Relaxed structures: Pm-3m VIr3(110) on Pa-3 MgSe2(110)

3 cells of VIr3(110) on 1 of MgSe2(110), with [1-11] along [001]; the film is strained by −2.1% and −2.1% in the plane and +1.1% along its normal. The learned potential PET-MAD placed the film on the substrate, for up to three pairs of terminations. DFT then relaxed up to 6 Å on each side of the interface, with the rest of the substrate held and the rest of the film rigid, and the same atoms of each slab alone.

The interface (45 Ir, 16 Mg, 32 Se and 15 V atoms), relaxed in r2SCAN+rVV10:
108
Lattice="6.4411 0 0 0 9.1091 0 0 0 44.8" pbc="T T F"
Se 5.458 2.262 6.863
Se 5.722 5.902 7.801
Se 0.795 7.771 7.866
Mg 3.246 2.304 8.207
Mg 3.304 6.923 8.284
Se 0.571 2.331 8.687
Se 3.967 0.098 9.274
Mg 6.397 4.597 10.071
Mg 0.112 9.101 10.117
Se 2.466 5.49 10.24
Se 3.917 3.616 10.314
Se 2.553 9.108 11.213
Se 5.768 6.844 11.478
Se 5.755 1.307 12.471
Mg 3.22 2.277 12.471
Se 0.686 3.248 12.471
Mg 3.22 6.832 12.471
Se 0.686 6.832 13.441
Se 3.907 4.554 13.778
Mg 0 0 14.748
Se 2.534 0.97 14.748
Mg 0 4.554 14.748
Se 3.907 8.139 14.748
Se 2.534 4.554 15.719
Se 5.755 2.277 16.055
Mg 3.22 2.277 17.026
Se 5.755 5.862 17.026
Mg 3.22 6.832 17.026
Se 0.686 7.802 17.026
Se 0.686 2.277 17.996
Se 3.907 0 18.333
Mg 6.418 4.617 19.206
Se 3.946 3.592 19.264
Se 2.538 5.502 19.337
Mg 0.044 9.056 19.32
Se 2.645 9.104 20.374
Se 5.989 6.83 20.582
Se 0.803 3.281 21.335
Mg 3.592 6.752 21.417
Se 5.788 1.413 21.601
Mg 3.334 2.453 21.587
Mg 6.362 5.426 22.656
Se 4.05 4.591 23.14
Se 2.363 1.312 23.858
Se 0.467 7.702 23.884
Mg 5.905 1.296 24.196
Se 3.685 7.427 24.495
Se 1.362 4.394 24.666
Ir 3.697 0.494 25.762
V 3.811 5.146 25.809
Ir 1.629 6.657 25.835
Ir 5.836 3.614 25.913
V 1.631 2.203 25.957
V 5.747 8.048 25.963
Ir 5.88 1.266 27.023
Ir 3.736 2.8 27.216
Ir 5.87 5.89 27.208
Ir 1.561 4.403 27.298
Ir 3.679 7.405 27.332
Ir 1.566 8.887 27.271
V 3.701 0.581 28.545
Ir 1.539 2.085 28.558
V 5.855 3.596 28.585
Ir 3.728 5.101 28.585
V 1.551 6.666 28.611
Ir 5.858 8.173 28.596
Ir 5.859 1.327 29.95
Ir 3.709 2.828 29.934
Ir 1.569 8.924 29.944
Ir 1.561 4.355 29.953
Ir 5.859 5.879 29.951
Ir 3.711 7.389 29.959
Ir 3.709 0.566 31.311
V 1.562 2.084 31.311
Ir 5.856 3.603 31.311
V 3.709 5.121 31.311
Ir 1.562 6.639 31.311
V 5.856 8.157 31.311
Ir 5.856 1.325 32.67
Ir 3.709 2.844 32.67
Ir 1.562 4.362 32.67
Ir 5.856 5.88 32.67
Ir 3.709 7.398 32.67
Ir 1.562 8.916 32.67
Ir 1.562 2.085 33.999
Ir 3.708 5.121 33.999
Ir 5.856 8.158 33.999
V 3.71 0.563 34.053
V 5.857 3.599 34.053
V 1.563 6.636 34.053
Ir 5.854 1.325 35.355
Ir 3.709 2.842 35.356
Ir 1.56 4.361 35.355
Ir 5.856 5.878 35.356
Ir 3.707 7.397 35.355
Ir 1.562 8.915 35.356
Ir 3.71 0.566 36.698
Ir 5.857 3.602 36.698
Ir 1.563 6.638 36.698
V 1.561 2.083 36.845
V 3.708 5.119 36.845
V 5.855 8.156 36.845
Ir 5.886 1.301 37.993
Ir 3.682 2.861 37.995
Ir 1.592 4.338 37.993
Ir 5.829 5.898 37.995
Ir 3.739 7.374 37.993
Ir 1.535 8.934 37.995

The strained slab of Pm-3m VIr3(110) alone (45 Ir and 15 V atoms), relaxed in r2SCAN+rVV10:
60
Lattice="6.4411 0 0 0 9.1091 0 0 0 25.6" pbc="T T F"
Ir 3.717 0.566 6.76
Ir 5.864 3.603 6.76
Ir 1.57 6.639 6.76
V 1.57 2.085 6.896
V 3.717 5.121 6.896
V 5.864 8.157 6.896
Ir 5.865 1.326 7.947
Ir 3.716 2.843 7.946
Ir 1.571 4.363 7.947
Ir 5.862 5.88 7.946
Ir 3.718 7.399 7.947
Ir 1.568 8.916 7.946
V 3.717 0.567 9.431
Ir 1.57 2.085 9.376
V 5.864 3.603 9.431
Ir 3.717 5.121 9.376
V 1.57 6.639 9.431
Ir 5.864 8.157 9.376
Ir 5.865 1.326 10.763
Ir 3.717 2.844 10.763
Ir 1.571 4.362 10.763
Ir 5.864 5.88 10.763
Ir 3.718 7.398 10.763
Ir 1.569 8.916 10.763
Ir 3.717 0.566 12.13
V 1.57 2.085 12.13
Ir 5.864 3.603 12.13
V 3.717 5.121 12.13
Ir 1.57 6.639 12.13
V 5.864 8.157 12.13
Ir 5.864 1.325 13.489
Ir 3.717 2.844 13.489
Ir 1.57 4.362 13.489
Ir 5.864 5.88 13.489
Ir 3.717 7.398 13.489
Ir 1.57 8.916 13.489
Ir 1.57 2.085 14.819
Ir 3.717 5.121 14.819
Ir 5.864 8.158 14.819
V 3.718 0.563 14.872
V 5.865 3.599 14.872
V 1.571 6.636 14.872
Ir 5.863 1.325 16.174
Ir 3.718 2.842 16.175
Ir 1.569 4.361 16.174
Ir 5.865 5.878 16.175
Ir 3.716 7.397 16.174
Ir 1.571 8.915 16.175
Ir 3.718 0.566 17.517
Ir 5.865 3.602 17.517
Ir 1.571 6.638 17.517
V 1.57 2.083 17.664
V 3.717 5.119 17.664
V 5.864 8.156 17.664
Ir 5.895 1.302 18.812
Ir 3.691 2.861 18.814
Ir 1.601 4.338 18.812
Ir 5.838 5.898 18.814
Ir 3.748 7.374 18.812
Ir 1.544 8.934 18.814

The interface (45 Ir, 16 Mg, 32 Se and 15 V atoms), relaxed in r2SCAN+rVV10:
108
Lattice="6.4411 0 0 0 9.1091 0 0 0 44.8" pbc="T T F"
Se 5.458 2.262 6.724
Se 5.722 5.902 7.662
Se 0.795 7.771 7.727
Mg 3.246 2.304 8.068
Mg 3.304 6.923 8.145
Se 0.571 2.331 8.549
Se 3.967 0.098 9.135
Mg 6.397 4.597 9.933
Mg 0.112 9.101 9.978
Se 2.466 5.49 10.101
Se 3.917 3.616 10.175
Se 2.553 9.108 11.074
Se 5.768 6.844 11.34
Se 5.755 1.307 12.332
Mg 3.22 2.277 12.332
Se 0.686 3.248 12.332
Mg 3.22 6.832 12.332
Se 0.686 6.832 13.303
Se 3.907 4.554 13.639
Mg 0 0 14.61
Se 2.534 0.97 14.61
Mg 0 4.554 14.61
Se 3.907 8.139 14.61
Se 2.534 4.554 15.58
Se 5.755 2.277 15.917
Mg 3.22 2.277 16.887
Se 5.755 5.862 16.887
Mg 3.22 6.832 16.887
Se 0.686 7.802 16.887
Se 0.686 2.277 17.857
Se 3.907 0 18.194
Se 3.957 3.589 19.141
Mg 0.015 4.585 19.075
Mg 0.035 9.106 19.163
Se 2.582 5.53 19.254
Se 2.618 9.039 20.209
Se 5.752 6.839 20.434
Se 0.845 3.133 21.091
Se 5.839 1.255 21.42
Mg 3.41 2.317 21.426
Mg 3.365 6.654 21.632
Se 0.681 6.851 22.367
Se 4.103 4.381 23.085
Mg 0.108 4.399 23.271
Se 3.388 8.536 23.876
Se 1.165 2.103 24.079
Mg 6.284 8.694 24.101
Se 1.969 5.438 24.89
Ir 4.213 4.647 25.948
Ir 2.071 7.71 25.942
Ir 4.248 0.113 26.043
Ir 6.344 1.592 26.058
Ir 2.077 3.129 26.082
Ir 6.369 6.199 26.1
V 4.183 2.37 27.195
V 6.368 8.466 27.215
Ir 2.061 0.853 27.41
Ir 6.331 3.882 27.391
V 2.056 5.412 27.398
Ir 4.219 6.932 27.377
Ir 4.201 0.094 28.72
Ir 6.356 1.609 28.742
Ir 2.046 3.144 28.749
Ir 4.192 4.649 28.687
Ir 6.343 6.158 28.749
Ir 2.041 7.686 28.718
V 2.057 0.852 30.015
V 6.348 3.879 30.013
V 4.192 6.933 30.003
Ir 4.205 2.377 30.092
Ir 2.06 5.409 30.1
Ir 6.345 8.443 30.097
Ir 4.201 0.094 31.428
Ir 6.348 1.613 31.428
Ir 2.054 3.131 31.428
Ir 4.201 4.649 31.428
Ir 6.348 6.167 31.428
Ir 2.054 7.685 31.428
Ir 2.054 0.854 32.787
V 4.201 2.372 32.787
Ir 6.348 3.89 32.787
V 2.054 5.408 32.787
Ir 4.201 6.926 32.787
V 6.348 8.444 32.787
Ir 4.2 0.096 34.141
Ir 6.345 1.611 34.141
Ir 2.054 3.132 34.141
Ir 4.198 4.647 34.141
Ir 6.348 6.168 34.141
Ir 2.051 7.684 34.141
V 2.054 0.854 35.496
Ir 4.2 2.372 35.516
V 6.348 3.89 35.496
Ir 2.053 5.409 35.516
V 4.201 6.926 35.496
Ir 6.347 8.445 35.516
Ir 4.197 0.094 36.916
Ir 6.343 1.613 36.923
Ir 2.05 3.131 36.916
Ir 4.196 4.649 36.923
Ir 6.344 6.167 36.916
Ir 2.049 7.685 36.923
V 4.199 2.374 38.014
V 2.052 5.41 38.014
V 6.346 8.447 38.014
Ir 2.054 0.856 38.127
Ir 6.348 3.892 38.127
Ir 4.201 6.929 38.127

The strained slab of Pm-3m VIr3(110) alone (45 Ir and 15 V atoms), relaxed in r2SCAN+rVV10:
60
Lattice="6.4411 0 0 0 9.1091 0 0 0 25.6" pbc="T T F"
Ir 4.232 0.122 6.782
Ir 6.319 1.577 6.782
Ir 2.085 3.158 6.782
Ir 4.172 4.614 6.782
Ir 6.379 6.194 6.782
Ir 2.025 7.65 6.782
Ir 2.055 0.85 8.047
V 4.202 2.368 7.961
Ir 6.349 3.886 8.047
V 2.055 5.404 7.962
Ir 4.202 6.922 8.047
V 6.349 8.44 7.961
Ir 4.201 0.086 9.426
Ir 6.35 1.613 9.426
Ir 2.054 3.123 9.426
Ir 4.203 4.649 9.426
Ir 6.348 6.159 9.426
Ir 2.056 7.685 9.426
V 2.055 0.85 10.727
V 6.349 3.886 10.728
V 4.202 6.922 10.728
Ir 4.202 2.368 10.793
Ir 2.055 5.404 10.793
Ir 6.349 8.441 10.793
Ir 4.202 0.09 12.113
Ir 6.349 1.609 12.113
Ir 2.055 3.127 12.113
Ir 4.202 4.645 12.113
Ir 6.349 6.163 12.113
Ir 2.055 7.681 12.113
Ir 2.055 0.85 13.472
V 4.202 2.368 13.472
Ir 6.349 3.886 13.472
V 2.055 5.404 13.472
Ir 4.202 6.922 13.472
V 6.349 8.441 13.472
Ir 4.202 0.092 14.827
Ir 6.346 1.607 14.826
Ir 2.055 3.128 14.827
Ir 4.199 4.643 14.826
Ir 6.349 6.164 14.827
Ir 2.052 7.68 14.826
V 2.055 0.85 16.181
Ir 4.201 2.368 16.201
V 6.349 3.886 16.181
Ir 2.054 5.405 16.201
V 4.202 6.922 16.181
Ir 6.348 8.441 16.201
Ir 4.198 0.09 17.601
Ir 6.345 1.609 17.608
Ir 2.051 3.127 17.601
Ir 4.197 4.645 17.608
Ir 6.345 6.163 17.601
Ir 2.05 7.681 17.608
V 4.2 2.37 18.699
V 2.054 5.406 18.699
V 6.348 8.443 18.699
Ir 2.055 0.852 18.812
Ir 6.349 3.888 18.812
Ir 4.202 6.925 18.812
